Relaxed crystal structures

BaIrZn2 (Cmcm), relaxed in r2SCAN:
{"group": "Cmcm", "cell": {"a": 4.243, "b": 11.573, "c": 7.505}, "sites": [["Ba", "4c", 0, 0.0503, 0.25], ["Ir", "4c", 0, 0.7821, 0.25], ["Zn", "8f", 0, 0.3093, 0.0645]]}

BaIrTe3 (Pnma), relaxed in r2SCAN:
{"group": "Pnma", "cell": {"a": 9.1, "b": 4.168, "c": 16.17}, "sites": [["Ba", "4c", 0.4031, 0.25, 0.8305], ["Ir", "4c", 0.1677, 0.25, 0.0496], ["Te", "4c", 0.2953, 0.25, 0.2011], ["Te", "4c", 0.1639, 0.25, 0.5002], ["Te", "4c", 0.0064, 0.25, 0.9132]]}

Ba4Ir3Si20 (Pm-3n), relaxed in r2SCAN:
{"group": "Pm-3n", "cell": {"a": 10.373}, "sites": [["Ba", "2a", 0, 0, 0], ["Ba", "6d", 0.25, 0.5, 0], ["Ir", "6c", 0.25, 0, 0.5], ["Si", "16i", 0.1845, 0.1845, 0.1845], ["Si", "24k", 0, 0.3149, 0.1232]]}

Ba6Ir5Te16 (C2/m), relaxed in r2SCAN:
{"group": "C2/m", "cell": {"a": 6.93, "b": 20.644, "c": 12.746, "beta": 100.09}, "sites": [["Ir", "2a", 0, 0, 0], ["Ir", "4g", 0, 0.1984, 0], ["Ir", "4g", 0, 0.4024, 0], ["Te", "4i", 0.3754, 0, 0.1032], ["Te", "8j", 0.369, 0.1998, 0.1015], ["Te", "8j", 0.3722, 0.4004, 0.1036], ["Ba", "4i", 0.1931, 0, 0.3522], ["Ba", "8j", 0.2051, 0.3331, 0.3522], ["Te", "4i", 0.7011, 0, 0.3659], ["Te", "8j", 0.7117, 0.3338, 0.3713]]}

BaIrAs2 (Cmcm), relaxed in PBEsol:
{"group": "Cmcm", "cell": {"a": 4.587, "b": 17.079, "c": 4.523}, "sites": [["Ba", "4c", 0, 0.1046, 0.25], ["Ir", "4c", 0, 0.3115, 0.25], ["As", "4c", 0, 0.4544, 0.25], ["As", "4c", 0, 0.7503, 0.25]]}

BaIrAs2 (Cmcm), relaxed in r2SCAN:
{"group": "Cmcm", "cell": {"a": 4.655, "b": 17.287, "c": 4.567}, "sites": [["Ba", "4c", 0, 0.1032, 0.25], ["Ir", "4c", 0, 0.309, 0.25], ["As", "4c", 0, 0.4506, 0.25], ["As", "4c", 0, 0.751, 0.25]]}

BaIrTe2 (P4/nmm), relaxed in PBEsol:
{"group": "P4/nmm", "origin": 2, "cell": {"a": 4.808, "c": 10.055}, "sites": [["Ba", "2c", 0.25, 0.25, 0.7196], ["Ir", "2c", 0.25, 0.25, 0.109], ["Te", "2c", 0.25, 0.25, 0.369], ["Te", "2a", 0.75, 0.25, 0]]}

BaIrAs3 (I4mm), relaxed in r2SCAN:
{"group": "I4mm", "cell": {"a": 4.719, "c": 9.604}, "sites": [["Ba", "2a", 0, 0, 0], ["Ir", "2a", 0, 0, 0.6563], ["As", "2a", 0, 0, 0.3901], ["As", "4b", 0, 0.5, 0.2479]]}

BaIrSb2 (Cmcm), relaxed in r2SCAN:
{"group": "Cmcm", "cell": {"a": 4.873, "b": 18.603, "c": 4.849}, "sites": [["Ba", "4c", 0, 0.107, 0.25], ["Ir", "4c", 0, 0.3106, 0.25], ["Sb", "4c", 0, 0.4508, 0.25], ["Sb", "4c", 0, 0.7504, 0.25]]}

BaIrAs2 (P21/m), relaxed in r2SCAN:
{"group": "P2_1/m", "cell": {"a": 4.152, "b": 4.038, "c": 11.612, "beta": 88.07}, "sites": [["Ba", "2e", 0.273, 0.25, 0.2267], ["Ir", "2e", 0.7497, 0.25, 0.5009], ["As", "2e", 0.2385, 0.25, 0.6188], ["As", "2e", 0.8107, 0.25, 0.005]]}

BaIrAs2 (C2/m), relaxed in r2SCAN:
{"group": "C2/m", "cell": {"a": 17.303, "b": 4.637, "c": 4.589, "beta": 92}, "sites": [["Ba", "4i", 0.1034, 0, 0.234], ["Ir", "4i", 0.3089, 0, 0.2602], ["As", "4i", 0.4509, 0, 0.2756], ["As", "4i", 0.7504, 0, 0.2468]]}
